Relaxed surfaces of ZrSc8N6 (C2/m)

Miller indices refer to the conventional cell with roughly a = 5.5 Å, b = 9.6 Å, c = 7.8 Å, beta = 90.1°. A slab's termination, or an adsorbate's site, needn't be the most stable one. Unless it was free, the lattice is the bulk crystal's, which may come from another functional.

A (101) slab (30 N, 40 Sc and 5 Zr atoms), relaxed in r2SCAN:
75
Lattice="9.6349 0 0 0 9.7237 0 0 0 24.0038" pbc="T T F"
Sc 0.011 0 7.54
Sc 6.416 0 7.547
N 1.603 1.586 7.523
N 4.827 1.595 7.525
Sc 6.426 3.037 7.546
Sc 6.426 6.686 7.546
N 1.603 8.137 7.523
N 4.827 8.129 7.525
Zr 3.213 0 7.623
N 8.032 1.596 7.552
Sc 0.012 3.046 7.552
Sc 3.204 3.062 7.564
Sc 0.012 6.678 7.552
Sc 3.204 6.662 7.564
N 8.032 8.128 7.552
N 3.233 3.232 9.734
N 6.426 3.231 9.71
N 9.613 3.233 9.719
Zr 1.607 4.862 9.704
Sc 4.811 4.862 9.707
Sc 8.039 4.862 9.711
N 3.233 6.492 9.734
N 6.426 6.493 9.71
N 9.613 6.491 9.719
Sc 1.601 1.749 9.792
Sc 8.036 1.745 9.783
Sc 4.819 1.755 9.786
Sc 1.601 7.975 9.792
Sc 4.819 7.969 9.786
Sc 8.036 7.978 9.783
Zr 0 0 12.002
Sc 3.195 0 12.005
Sc 6.44 0 11.999
N 1.632 1.633 12.002
N 4.817 1.624 12.002
N 8.003 1.633 12.002
Sc 0 3.125 12.002
Sc 3.205 3.118 11.999
Sc 6.429 3.118 12.005
Sc 0 6.598 12.002
Sc 3.205 6.606 11.999
Sc 6.429 6.606 12.005
N 1.632 8.091 12.002
N 4.817 8.1 12.002
N 8.003 8.091 12.002
Sc 1.599 1.745 14.22
Sc 8.034 1.749 14.212
Sc 4.815 1.755 14.218
Sc 1.599 7.978 14.22
Sc 4.815 7.969 14.218
Sc 8.034 7.975 14.212
N 0.022 3.233 14.285
N 3.209 3.231 14.294
N 6.402 3.232 14.269
Sc 1.596 4.862 14.293
Sc 4.824 4.862 14.297
Zr 8.028 4.862 14.3
N 0.022 6.491 14.285
N 3.209 6.493 14.294
N 6.402 6.492 14.269
Zr 6.422 0 16.381
Sc 6.431 3.062 16.44
Sc 6.431 6.662 16.44
Sc 3.219 0 16.457
Sc 9.624 0 16.464
N 1.603 1.596 16.452
N 4.808 1.595 16.479
N 8.032 1.586 16.481
Sc 3.209 3.037 16.458
Sc 9.623 3.046 16.451
Sc 3.209 6.686 16.458
Sc 9.623 6.678 16.451
N 1.603 8.128 16.452
N 4.808 8.129 16.479
N 8.032 8.137 16.481

A (101) slab with N2Sc8Zr beyond the crystal's formula (26 N, 40 Sc and 5 Zr atoms), relaxed in r2SCAN:
71
Lattice="9.6349 0 0 0 9.7237 0 0 0 24.0038" pbc="T T F"
Sc 0.209 0 7.501
Sc 6.224 0 7.49
N 1.612 1.605 7.507
N 4.828 1.616 7.513
N 1.612 8.119 7.507
N 4.828 8.108 7.513
Sc 3.204 3.061 7.567
Sc 6.338 3.146 7.569
Sc 0.109 3.16 7.567
Sc 0.109 6.563 7.567
Sc 6.338 6.577 7.569
Sc 3.204 6.663 7.567
Zr 3.216 0 7.713
N 6.428 3.229 9.703
N 9.609 3.221 9.726
Zr 1.611 4.862 9.72
Sc 4.799 4.862 9.75
Sc 8.047 4.862 9.693
N 6.428 6.495 9.703
N 9.609 6.502 9.726
Sc 1.594 1.747 9.786
Sc 8.041 1.735 9.798
Sc 4.825 1.752 9.783
N 3.238 3.241 9.75
N 3.238 6.482 9.75
Sc 1.594 7.977 9.786
Sc 4.825 7.972 9.783
Sc 8.041 7.989 9.798
Zr 0 0 12.002
Sc 3.206 0 11.979
Sc 6.429 0 12.025
N 1.632 1.623 12.016
N 4.817 1.617 12.002
N 8.003 1.623 11.988
Sc 0 3.132 12.002
Sc 3.205 3.117 12.001
Sc 6.43 3.117 12.003
Sc 0 6.592 12.002
Sc 3.205 6.606 12.001
Sc 6.43 6.606 12.003
N 1.632 8.101 12.016
N 4.817 8.107 12.002
N 8.003 8.101 11.988
Sc 1.593 1.735 14.206
Sc 8.041 1.747 14.218
Sc 4.81 1.752 14.221
Sc 1.593 7.989 14.206
Sc 4.81 7.972 14.221
Sc 8.041 7.977 14.218
N 0.026 3.221 14.277
N 3.207 3.229 14.3
N 6.397 3.241 14.254
Sc 1.588 4.862 14.31
Sc 4.836 4.862 14.254
Zr 8.024 4.862 14.284
N 0.026 6.502 14.277
N 3.207 6.495 14.3
N 6.397 6.482 14.254
Zr 6.419 0 16.291
Sc 3.297 3.146 16.435
Sc 6.431 3.061 16.437
Sc 9.526 3.16 16.437
Sc 3.297 6.577 16.435
Sc 9.526 6.563 16.437
Sc 6.431 6.663 16.437
Sc 3.411 0 16.514
Sc 9.426 0 16.502
N 4.807 1.616 16.49
N 8.023 1.605 16.497
N 4.807 8.108 16.49
N 8.023 8.119 16.497

A (101) slab with N4Sc8Zr beyond the crystal's formula (28 N, 40 Sc and 5 Zr atoms), relaxed in r2SCAN:
73
Lattice="9.6349 0 0 0 9.7237 0 0 0 24.0038" pbc="T T F"
Sc 0.108 0.061 7.522
Sc 6.324 0.061 7.52
N 1.602 1.609 7.51
N 4.834 1.616 7.513
N 8.034 1.588 7.546
Sc 0.112 6.588 7.547
N 1.598 8.145 7.512
N 4.836 8.136 7.521
Sc 0.003 3.06 7.562
Sc 3.209 3.064 7.553
Sc 6.439 3.054 7.557
Sc 6.332 6.603 7.552
Sc 3.201 6.674 7.571
Zr 3.215 0.003 7.668
N 3.234 3.248 9.733
N 6.431 3.223 9.71
N 9.615 3.223 9.723
Zr 1.609 4.878 9.707
Sc 4.807 4.869 9.722
Sc 8.042 4.858 9.702
N 3.234 6.494 9.749
N 6.425 6.483 9.703
N 9.606 6.486 9.722
Sc 8.04 1.708 9.772
Sc 1.612 1.763 9.795
Sc 4.816 1.768 9.789
Sc 1.581 7.987 9.776
Sc 4.829 7.98 9.777
Sc 8.036 7.955 9.816
Zr 0 0 12.002
Sc 3.2 0.003 11.99
N 1.637 1.642 12.007
N 4.817 1.622 12
N 8.008 1.615 11.997
Sc 3.214 3.131 12.002
Sc 6.436 3.108 12.008
Sc 9.628 3.131 11.998
Sc 0.007 6.593 12.006
Sc 3.199 6.616 11.995
Sc 6.421 6.593 12.001
N 1.627 8.109 12.006
N 4.818 8.102 12.003
N 7.998 8.082 11.997
Sc 6.435 9.721 12.014
Sc 4.805 1.743 14.227
Sc 8.054 1.737 14.227
Sc 1.599 1.769 14.188
Sc 1.595 8.016 14.232
Sc 4.819 7.956 14.215
Sc 8.023 7.961 14.209
N 0.029 3.238 14.282
N 3.21 3.241 14.301
N 6.4 3.23 14.254
Zr 8.026 4.846 14.297
Sc 1.593 4.865 14.302
Sc 4.828 4.855 14.281
N 0.02 6.501 14.281
N 3.204 6.501 14.294
N 6.401 6.476 14.271
Zr 6.42 9.721 16.336
Sc 6.434 3.05 16.433
Sc 3.196 6.67 16.447
Sc 9.631 6.663 16.442
N 4.799 1.588 16.483
N 8.037 1.578 16.492
Sc 3.303 3.121 16.452
Sc 9.523 3.136 16.457
Sc 6.426 6.66 16.451
N 1.601 8.136 16.458
N 4.801 8.108 16.49
N 8.033 8.115 16.493
Sc 3.311 9.662 16.484
Sc 9.527 9.663 16.482

A (101) slab with Sc8Zr beyond the crystal's formula (24 N, 40 Sc and 5 Zr atoms), relaxed in r2SCAN:
69
Lattice="9.6349 0 0 0 9.7237 0 0 0 24.0038" pbc="T T F"
Sc 6.327 3.09 7.313
Sc 0.23 0.027 7.448
Sc 6.252 0.013 7.539
N 1.625 1.626 7.49
N 4.841 1.632 7.465
Sc 0.096 6.585 7.545
Sc 3.202 6.699 7.532
N 1.61 8.143 7.486
N 4.834 8.125 7.506
Sc 3.221 3.094 7.569
Sc 0.09 3.157 7.568
Sc 6.316 6.541 7.568
Zr 3.238 0.032 7.709
N 9.59 3.225 9.718
N 3.254 3.275 9.747
Zr 1.597 4.874 9.683
Sc 4.745 4.918 9.7
Sc 8.073 4.889 9.659
N 3.223 6.52 9.722
N 6.417 6.463 9.696
N 9.6 6.505 9.713
Sc 8.117 1.648 9.791
Sc 1.618 1.767 9.781
Sc 4.832 1.752 9.756
Sc 1.567 8 9.753
Sc 4.833 8.004 9.762
Sc 8.028 7.975 9.802
Sc 3.187 6.632 11.902
Zr 0 0 12.002
Sc 3.206 0.014 11.983
N 1.645 1.643 12.013
N 4.834 1.623 12
N 8.004 1.611 12.006
Sc 9.621 3.132 11.988
Sc 3.225 3.152 11.999
Sc 0.013 6.592 12.015
Sc 6.41 6.572 12.005
N 1.63 8.113 11.997
N 4.801 8.101 12.004
N 7.99 8.08 11.991
Sc 6.429 9.709 12.021
Sc 6.448 3.092 12.101
Sc 1.607 1.749 14.202
Sc 4.801 1.72 14.242
Sc 4.803 7.971 14.248
Sc 8.017 7.957 14.223
Sc 1.518 8.076 14.213
Sc 8.068 1.723 14.251
N 0.035 3.218 14.291
N 6.412 3.204 14.282
N 3.218 3.261 14.307
Sc 1.562 4.834 14.345
Sc 4.89 4.806 14.304
Zr 8.038 4.85 14.321
N 6.381 6.448 14.257
N 0.045 6.499 14.285
Zr 6.397 9.692 16.294
Sc 3.319 3.183 16.436
Sc 6.413 6.63 16.434
Sc 9.545 6.567 16.436
N 4.8 1.598 16.498
N 8.025 1.58 16.518
Sc 6.433 3.025 16.472
Sc 9.539 3.138 16.458
N 4.794 8.092 16.539
N 8.01 8.098 16.513
Sc 3.383 9.711 16.465
Sc 9.405 9.696 16.556
Sc 3.308 6.634 16.691

A (101) slab with N2Sc8Zr beyond the crystal's formula (26 N, 40 Sc and 5 Zr atoms), relaxed in r2SCAN:
71
Lattice="9.6349 0 0 0 9.7237 0 0 0 24.0038" pbc="T T F"
Sc 6.453 2.999 7.362
Sc 0.125 0.083 7.491
N 1.608 1.629 7.496
N 4.856 1.621 7.478
N 8.044 1.592 7.522
Sc 0.104 6.617 7.529
Sc 3.194 6.707 7.546
N 4.838 8.14 7.519
N 1.593 8.168 7.497
Sc 6.336 0.045 7.562
Sc 0.011 3.083 7.564
Sc 3.232 3.084 7.555
Sc 6.318 6.567 7.553
Zr 3.227 0.031 7.676
N 9.602 3.236 9.713
N 3.252 3.283 9.73
Zr 1.603 4.893 9.683
Sc 4.754 4.925 9.686
Sc 8.084 4.905 9.682
N 3.225 6.526 9.731
N 6.423 6.456 9.698
N 9.602 6.494 9.714
Sc 8.102 1.63 9.751
Sc 4.782 1.74 9.778
Sc 1.633 1.786 9.79
Sc 1.561 8.011 9.758
Sc 4.838 8.001 9.763
Sc 8.031 7.951 9.824
Sc 3.189 6.645 11.916
Zr 0 0 12.002
Sc 3.199 0.013 12.003
N 4.824 1.623 12
N 8.008 1.606 11.997
N 1.644 1.66 12.004
Sc 9.611 3.129 11.978
Sc 3.229 3.165 12.004
Sc 0.024 6.595 12.026
Sc 6.406 6.558 12
N 1.627 8.118 12.007
N 4.81 8.101 12.004
N 7.991 8.064 12
Sc 6.436 9.711 12.001
Sc 6.446 3.079 12.087
Sc 4.797 1.723 14.24
Sc 8.073 1.713 14.246
Sc 1.603 1.773 14.18
Sc 8.002 7.938 14.213
Sc 4.853 7.984 14.225
N 0.033 3.23 14.29
N 6.41 3.198 14.273
N 3.212 3.268 14.306
Sc 1.551 4.819 14.321
Sc 4.881 4.798 14.318
Zr 8.032 4.831 14.321
N 6.383 6.441 14.274
N 0.033 6.487 14.291
Sc 1.533 8.094 14.253
Zr 6.408 9.693 16.328
Sc 6.403 6.64 16.448
Sc 9.624 6.641 16.44
Sc 3.299 9.679 16.441
N 4.797 1.583 16.485
N 8.042 1.556 16.507
Sc 6.441 3.017 16.458
Sc 9.531 3.106 16.475
Sc 3.317 3.157 16.451
N 1.591 8.132 16.481
N 4.779 8.102 16.526
N 8.027 8.095 16.508
Sc 9.51 9.641 16.513
Sc 3.182 6.725 16.642

A (101) slab with Sc8Zr beyond the crystal's formula (24 N, 40 Sc and 5 Zr atoms), relaxed in r2SCAN:
69
Lattice="9.6349 0 0 0 9.7237 0 0 0 24.0038" pbc="T T F"
Sc 0.196 9.645 7.426
N 4.844 1.576 7.532
N 1.628 8.114 7.516
N 4.837 8.104 7.494
Sc 6.266 9.705 7.503
Sc 3.255 3.088 7.582
Sc 6.34 3.131 7.584
Sc 0.021 3.238 7.598
Sc 0.108 6.554 7.583
Sc 3.208 6.635 7.576
Sc 6.342 6.569 7.568
Zr 3.277 9.674 7.636
N 6.414 3.213 9.717
N 9.599 3.223 9.728
Zr 1.607 4.86 9.683
Sc 8.044 4.853 9.695
N 6.429 6.483 9.7
N 9.616 6.513 9.74
Sc 4.805 1.732 9.78
Sc 8.061 1.716 9.773
Sc 1.596 1.77 9.79
N 3.251 3.245 9.764
Sc 4.801 4.852 9.759
N 3.239 6.493 9.753
Sc 1.603 8.013 9.772
Sc 4.826 7.966 9.774
Sc 8.045 7.978 9.795
Zr 0 0 12.002
Sc 3.204 0.004 11.998
N 1.627 1.628 12.015
N 4.814 1.609 12.007
N 8.007 1.612 11.992
Sc 3.205 3.122 12.001
Sc 6.43 3.102 11.995
Sc 9.627 3.133 12.004
Sc 0.008 6.59 12
Sc 3.205 6.621 12.008
Sc 6.43 6.601 12.003
N 1.628 8.112 12.011
N 4.821 8.115 11.997
N 8.008 8.095 11.988
Sc 6.431 9.719 12.006
Sc 1.59 1.746 14.209
Sc 8.032 1.711 14.231
Sc 4.808 1.758 14.23
Sc 4.834 4.871 14.245
N 6.384 6.479 14.24
Sc 1.574 8.008 14.231
Sc 4.83 7.992 14.224
Sc 8.039 7.954 14.214
N 0.019 3.21 14.264
N 3.205 3.241 14.304
N 6.396 3.231 14.251
Sc 1.591 4.871 14.308
Zr 8.028 4.864 14.321
N 0.036 6.501 14.276
N 3.22 6.511 14.286
Zr 6.358 0.05 16.368
Sc 6.427 3.089 16.428
Sc 3.293 3.155 16.436
Sc 9.527 3.17 16.421
Sc 9.614 6.486 16.406
Sc 3.294 6.592 16.419
Sc 6.38 6.635 16.422
Sc 3.369 0.019 16.501
N 4.798 1.62 16.509
N 8.007 1.61 16.488
N 4.791 8.147 16.472
Sc 9.439 0.079 16.578
